Relaxed crystal structures

CsFeMo2O8 (P-3m1), relaxed in r2SCAN:
{"group": "P-3m1", "cell": {"a": 5.717, "c": 8.021}, "sites": [["Cs", "1a", 0, 0, 0], ["Fe", "1b", 0, 0, 0.5], ["Mo", "2d", "1/3", "2/3", 0.2861], ["O", "2d", "1/3", "2/3", 0.0712], ["O", "6i", 0.1623, 0.8377, 0.354]]}

FeMoO4 (P2/c), relaxed in r2SCAN:
{"group": "P2/c", "cell": {"a": 5.38, "b": 5.404, "c": 5.564, "beta": 116.7}, "sites": [["Fe", "2f", 0.5, 0.6317, 0.25], ["Mo", "2e", 0, 0.1487, 0.25], ["O", "4g", 0.1931, 0.1161, 0.6514], ["O", "4g", 0.288, 0.3705, 0.3359]]}

Fe2MoO4 (Pma2), relaxed in r2SCAN:
{"group": "Pma2", "cell": {"a": 6.111, "b": 8.713, "c": 5.773}, "sites": [["Fe", "2a", 0, 0, 0], ["Fe", "2b", 0, 0.5, 0.4749], ["Fe", "2c", 0.25, 0.1055, 0.4987], ["Fe", "2c", 0.25, 0.368, 0.9804], ["Mo", "2c", 0.25, 0.7378, 0.2877], ["Mo", "2c", 0.25, 0.7425, 0.7269], ["O", "2c", 0.25, 0.5014, 0.2465], ["O", "2c", 0.25, 0.5077, 0.7299], ["O", "2c", 0.25, 0.9723, 0.2428], ["O", "2c", 0.25, 0.9828, 0.765], ["O", "4d", 0.0135, 0.2565, 0.5039], ["O", "4d", 0.0221, 0.7495, 0.0045]]}

CdFeMo2O8 (I-4), relaxed in r2SCAN:
{"group": "I-4", "cell": {"a": 5.083, "c": 10.846}, "sites": [["Mo", "2a", 0, 0, 0], ["Fe", "2b", 0, 0, 0.5], ["Mo", "2c", 0, 0.5, 0.25], ["Cd", "2d", 0, 0.5, 0.75], ["O", "8g", 0.2466, 0.1662, 0.0868], ["O", "8g", 0.7477, 0.3506, 0.159]]}

Ra2FeMoO6 (Fm-3m), relaxed in r2SCAN:
{"group": "Fm-3m", "cell": {"a": 8.183}, "sites": [["Ra", "8c", 0.25, 0.25, 0.25], ["Fe", "4a", 0, 0, 0], ["Mo", "4b", 0.5, 0.5, 0.5], ["O", "24e", 0.2599, 0, 0]]}

CdFeMo2O8 (P2), relaxed in r2SCAN:
{"group": "P2", "cell": {"a": 4.824, "b": 5.805, "c": 4.986, "beta": 89.93}, "sites": [["Fe", "1c", 0.5, 0.675, 0], ["Cd", "1d", 0.5, 0.3051, 0.5], ["Mo", "1a", 0, 0.1742, 0], ["Mo", "1b", 0, 0.8038, 0.5], ["O", "2e", 0.1964, 0.0862, 0.3057], ["O", "2e", 0.2256, 0.8818, 0.8075], ["O", "2e", 0.2516, 0.3716, 0.8743], ["O", "2e", 0.2484, 0.6235, 0.3386]]}

BaFeMo2O8 (P-3m1), relaxed in r2SCAN:
{"group": "P-3m1", "cell": {"a": 5.749, "c": 7.061}, "sites": [["Ba", "1a", 0, 0, 0], ["Fe", "1b", 0, 0, 0.5], ["Mo", "2d", "1/3", "2/3", 0.2476], ["O", "2d", "1/3", "2/3", 0.9994], ["O", "6i", 0.1629, 0.8371, 0.3214]]}

La2FeMoO6 (P21/c), relaxed in r2SCAN:
{"group": "P2_1/n", "cell": {"a": 5.594, "b": 5.708, "c": 7.955, "beta": 90.13}, "sites": [["La", "4e", 0.9902, 0.0456, 0.2506], ["Fe", "2b", 0.5, 0, 0], ["Mo", "2c", 0, 0.5, 0], ["O", "4e", 0.0872, 0.476, 0.2519], ["O", "4e", 0.7045, 0.2917, 0.0459], ["O", "4e", 0.7066, 0.294, 0.4541]]}

CaFeMo2O8 (I-4), relaxed in r2SCAN:
{"group": "I-4", "cell": {"a": 5.111, "c": 10.925}, "sites": [["Ca", "2a", 0, 0, 0], ["Fe", "2c", 0, 0.5, 0.25], ["Mo", "2b", 0, 0, 0.5], ["Mo", "2d", 0, 0.5, 0.75], ["O", "8g", 0.1463, 0.2518, 0.4097], ["O", "8g", 0.1656, 0.7449, 0.8358]]}
